Relaxed point defects in BaSi2 (Pnma)

Each is one defect in a periodic cell, named by the atoms that it adds and removes. Nearby atoms may have rearranged, and its site needn't be the most stable one. Unless it was free, the lattice is the bulk crystal's, which may come from another functional.

One interstitial H atom (Ba16HSi32, charge +1), loosely relaxed in r2SCAN:
49
Lattice="9.0169 -6.7612 0 9.0169 6.7612 0 0 0 11.6054" pbc="T T T"
Si 7.238 -1.706 0.391
Si 7.24 5.043 0.391
Ba 7.434 -5.095 1.055
Si 3.737 1.668 1.131
Ba 7.602 1.666 1.084
Si 12.771 1.661 1.059
Si 10.809 -3.849 1.638
Si 1.8 0.412 1.629
Si 10.796 0.473 1.689
Si 10.797 2.857 1.689
Ba 4.405 -1.742 2.256
Ba 13.421 -1.682 2.257
H 10.101 -5.109 2.519
Ba 8.865 -1.675 3.604
Ba 8.867 5.018 3.599
Si 6.293 -3.905 4.124
Si 6.275 0.481 4.14
Si 15.309 0.478 4.118
Si 6.276 2.857 4.145
Ba 12.09 1.662 4.731
Si 8.271 -5.098 4.753
Ba 3.12 1.664 4.806
Si 8.25 1.666 4.784
Si 2.719 -1.696 5.426
Si 11.735 -1.725 5.427
Si 6.304 1.665 6.21
Si 15.344 1.663 6.181
Si 9.787 -1.72 6.849
Si 9.787 5.057 6.846
Ba 5.958 -1.712 6.9
Ba 14.974 -1.709 6.9
Si 11.766 -2.902 7.501
Si 2.749 -0.53 7.507
Si 11.765 -0.524 7.483
Si 11.764 3.854 7.476
Ba 9.144 -5.099 8.021
Ba 9.157 1.66 8.043
Ba 4.644 1.662 9.424
Ba 13.669 1.661 9.368
Si 7.257 -2.896 9.933
Si 7.245 -0.517 9.935
Si 16.277 -0.535 9.928
Si 7.244 3.848 9.938
Ba 10.442 -1.659 10.493
Ba 10.443 4.996 10.494
Si 5.276 -1.716 10.581
Si 14.293 -1.706 10.581
Si 10.826 1.665 11.235
Si 10.766 -5.092 11.254

One interstitial H atom (Ba16HSi32, atomic moments summing to 0.3 μB), loosely relaxed in r2SCAN:
49
Lattice="9.0169 -6.7612 0 9.0169 6.7612 0 0 0 11.6054" pbc="T T T"
Si 7.227 -1.709 0.383
Si 7.228 5.045 0.382
Ba 7.507 -5.097 1.082
Ba 7.618 1.663 1.098
Si 12.755 1.662 1.084
Si 3.713 1.67 1.168
Si 10.804 -3.774 1.642
Si 1.794 0.344 1.639
Si 10.782 0.451 1.699
Si 10.784 2.881 1.696
Ba 4.388 -1.726 2.243
Ba 13.403 -1.698 2.242
H 10.117 -5.116 2.484
Ba 8.914 -1.685 3.553
Ba 8.912 5.026 3.552
Si 6.283 -3.899 4.135
Si 6.276 0.476 4.141
Si 15.295 0.474 4.128
Si 6.278 2.861 4.147
Ba 12.083 1.663 4.706
Si 8.258 -5.099 4.768
Ba 3.1 1.663 4.756
Si 8.252 1.664 4.785
Si 2.725 -1.7 5.424
Si 11.741 -1.721 5.425
Si 6.3 1.664 6.209
Si 15.328 1.663 6.191
Si 9.789 -1.719 6.841
Si 9.79 5.057 6.839
Ba 5.961 -1.708 6.884
Ba 14.977 -1.712 6.884
Si 11.766 -2.902 7.497
Si 2.751 -0.529 7.502
Si 11.765 -0.525 7.483
Si 11.764 3.855 7.476
Ba 9.157 -5.099 8.041
Ba 9.161 1.662 8.044
Ba 4.626 1.663 9.447
Ba 13.661 1.661 9.398
Si 7.252 -2.899 9.926
Si 7.248 -0.519 9.927
Si 16.274 -0.533 9.922
Si 7.245 3.849 9.931
Ba 10.455 -1.675 10.523
Ba 10.456 5.012 10.522
Si 5.272 -1.712 10.566
Si 14.29 -1.708 10.566
Si 10.766 -5.093 11.288
Si 10.813 1.665 11.255

One interstitial H atom (Ba32HSi64, charge -1), relaxed in r2SCAN:
97
Lattice="-9.0169 0 11.6054 -9.0169 0 -11.6054 -9.0169 -13.5225 0" pbc="T T T"
Si -16.236 -10.407 -10.007
Si -16.324 -13.006 -9.843
Ba -13.664 -8.437 -9.381
Ba -9.08 -1.682 -8.104
Si -11.76 -6.25 -7.467
Si -11.748 -3.858 -7.465
Si -20.772 -13.027 -7.449
Ba -15.016 -11.814 -6.948
Ba -14.944 -5.055 -6.903
Si -18.808 -11.821 -6.813
Si -9.784 -5.062 -6.822
Si -15.3 -8.438 -6.185
Si -6.287 -1.695 -6.18
Si -20.764 -11.829 -5.387
Si -11.738 -5.056 -5.404
Si -17.255 -8.444 -4.77
Si -8.246 -1.693 -4.774
Ba -12.096 -8.447 -4.698
Ba -12.086 -1.683 -4.7
Si -15.278 -9.636 -4.128
Si -15.286 -7.249 -4.12
Si -15.283 -2.881 -4.118
Si -6.272 -2.883 -4.116
Si -6.275 -0.495 -4.123
Ba -17.905 -11.831 -3.558
Ba -17.903 -5.067 -3.558
Ba -8.883 -5.068 -3.554
Ba -22.444 -11.832 -2.182
Ba -13.392 -11.827 -2.222
Ba -13.404 -5.069 -2.22
Si -19.795 -9.648 -1.672
Si -10.772 -9.635 -1.673
Si -19.784 -7.26 -1.676
Si -10.78 -7.247 -1.679
Si -10.776 -2.876 -1.669
Si -10.779 -0.489 -1.666
Si -1.764 -0.489 -1.671
Ba -16.598 -8.462 -1.099
Ba -7.571 -8.417 -1.069
Ba -16.599 -1.693 -1.066
Ba -7.587 -1.676 -1.096
Si -21.765 -8.447 -1.041
Si -12.753 -8.444 -1.041
Si -12.754 -1.688 -1.035
Si -3.738 -1.691 -1.038
Si -16.256 -11.837 -0.372
Si -16.258 -5.092 -0.37
Si -7.237 -5.049 -0.372
Si -25.309 -11.853 -0.313
Si -19.817 -8.449 0.387
Si -10.805 -8.438 0.384
Si -10.811 -1.685 0.395
Si -1.79 -1.68 0.387
Si -23.366 -11.829 1.119
Ba -19.479 -11.835 1.117
Si -14.306 -11.838 1.052
Ba -19.451 -5.078 1.111
Si -14.308 -5.094 1.055
Ba -10.446 -5.067 1.113
Si -5.288 -5.052 1.05
Ba -10.371 -11.817 1.158
H -16.024 -1.134 1.366
Si -16.25 -6.374 1.64
Si -16.28 -13.036 1.685
Si -16.282 -10.651 1.694
Si -7.279 -6.209 1.708
Si -16.31 -3.981 1.736
Si -7.246 -3.818 1.665
Ba -13.642 -8.475 2.24
Ba -13.69 -1.688 2.239
Ba -4.62 -1.671 2.247
Ba -9.112 -8.464 3.536
Ba -18.161 -8.449 3.57
Ba -9.155 -1.688 3.575
Si -20.801 -13.018 4.134
Si -20.792 -10.632 4.134
Si -11.761 -6.268 4.135
Si -11.777 -3.878 4.131
Si -11.772 -10.635 4.159
Ba -14.941 -11.832 4.716
Ba -14.961 -5.084 4.695
Si -18.817 -11.833 4.774
Si -9.794 -5.066 4.771
Si -15.305 -8.465 5.423
Si -6.293 -1.689 5.425
Si -20.769 -11.823 6.195
Si -11.745 -5.067 6.194
Si -17.257 -8.447 6.845
Si -8.242 -1.689 6.847
Ba -12.087 -8.462 6.903
Ba -12.106 -1.688 6.908
Si -15.286 -9.644 7.495
Si -15.282 -7.259 7.48
Si -6.27 -0.495 7.489
Ba -17.906 -11.827 8.057
Ba -13.396 -5.068 9.378
Si -10.777 -2.877 9.931
